Relaxed point defects in BaO (Fm-3m)

Each is one defect in a periodic cell, named by the atoms that it adds and removes. Nearby atoms may have rearranged, and its site needn't be the most stable one. Unless it was free, the lattice is the bulk crystal's, which may come from another functional.

Cs in place of one Ba atom (Ba26CsO27, charge +1), loosely relaxed in HSE06:
54
Lattice="-8.316 0 8.316 0 8.316 8.316 -8.316 8.316 0" pbc="T T T"
Cs -7.827 8.316 0.489
Ba -5.488 2.777 2.817
O -2.762 2.788 2.818
O -5.515 5.623 2.756
Ba -10.994 8.316 2.821
Ba -8.262 5.511 2.857
O -8.377 8.319 3.134
Ba -5.419 8.317 3.102
Ba -8.247 2.728 5.611
O -5.487 2.73 5.62
Ba -11.018 5.538 5.589
O -8.226 5.478 5.591
Ba -5.457 5.513 5.59
O -2.73 5.563 5.592
O -11.198 8.315 5.629
Ba -8.25 8.315 5.634
O -5.425 8.317 5.608
Ba -11.018 11.093 5.589
O -8.228 11.154 5.59
Ba -8.302 5.527 8.328
Ba -11.017 8.316 8.304
O -8.521 8.315 8.27
Ba -5.434 8.316 8.341
Ba -8.303 11.104 8.328
Ba -10.928 2.702 8.379
O -8.254 2.947 8.382
Ba -5.493 2.994 8.363
O -5.503 5.53 8.353
O -11.122 5.578 8.351
O -2.888 8.316 8.397
O -11.125 11.056 8.352
O -5.503 11.103 8.355
Ba -5.492 13.638 8.362
O -8.253 13.685 8.382
Ba -10.928 13.93 8.379
Ba -8.291 8.316 10.828
O -8.254 5.536 11.108
Ba -11.008 5.558 11.127
O -11.145 8.317 11.064
O -5.533 8.317 11.103
O -13.833 11.013 11.073
Ba -11.009 11.076 11.127
O -8.255 11.101 11.109
O -11.074 13.848 11.133
Ba -13.804 13.855 11.132
Ba -16.579 11.122 11.172
O -8.283 8.317 13.222
Ba -5.524 8.316 13.661
Ba -13.774 11.12 13.907
O -11.047 11.069 13.909
Ba -16.563 13.904 13.927
O -13.801 13.902 13.934
Ba -10.918 8.316 13.994
O -8.143 8.316 14.651

Cs in place of one Ba atom (Ba26CsO27, atomic moments summing to 0.9 μB), relaxed in HSE06:
54
Lattice="-8.316 0 8.316 0 8.316 8.316 -8.316 8.316 0" pbc="T T T"
Ba -2.763 0.006 2.759
O -2.76 2.776 2.756
O -5.542 5.54 2.769
Ba -8.315 5.581 2.758
Ba -8.314 11.079 2.844
O -8.314 8.318 2.971
Ba -5.55 0.006 5.546
O -5.552 2.776 5.548
O -8.316 5.511 5.528
Ba -5.543 5.549 5.541
O -2.772 5.54 5.537
Ba -11.085 5.551 5.54
O -11.097 8.321 5.526
Ba -8.313 8.303 5.54
O -5.533 8.322 5.53
Ba -11.083 11.089 5.542
O -8.314 11.093 5.531
Cs -8.314 0.056 8.311
O -8.314 3.014 8.311
O -11.097 5.509 8.31
O -5.531 5.51 8.312
Ba -13.867 5.581 8.311
Ba -8.315 5.572 8.311
Ba -2.762 5.582 8.311
O -8.315 8.145 8.312
O -13.655 8.318 8.311
Ba -11.086 8.303 8.312
Ba -5.543 8.304 8.31
O -2.973 8.317 8.309
Ba -13.78 11.079 8.311
O -11.092 11.091 8.309
Ba -8.314 11.096 8.311
O -5.535 11.092 8.31
Ba -2.848 11.079 8.311
O -8.314 13.651 8.311
Ba -11.085 5.549 11.082
O -8.314 5.509 11.094
Ba -5.545 5.551 11.082
Ba -13.866 8.321 11.076
O -11.095 8.321 11.09
Ba -8.316 8.304 11.083
O -5.531 8.321 11.094
O -13.868 11.09 11.072
Ba -11.082 11.09 11.08
O -8.313 11.092 11.089
Ba -5.545 11.089 11.079
O -11.086 13.855 11.082
O -8.314 8.319 13.652
Ba -8.315 11.079 13.778
Ba -8.314 5.581 13.864
Ba -11.078 8.321 13.863
Ba -13.862 11.09 13.857
O -11.075 11.091 13.863
O -13.858 13.855 13.855
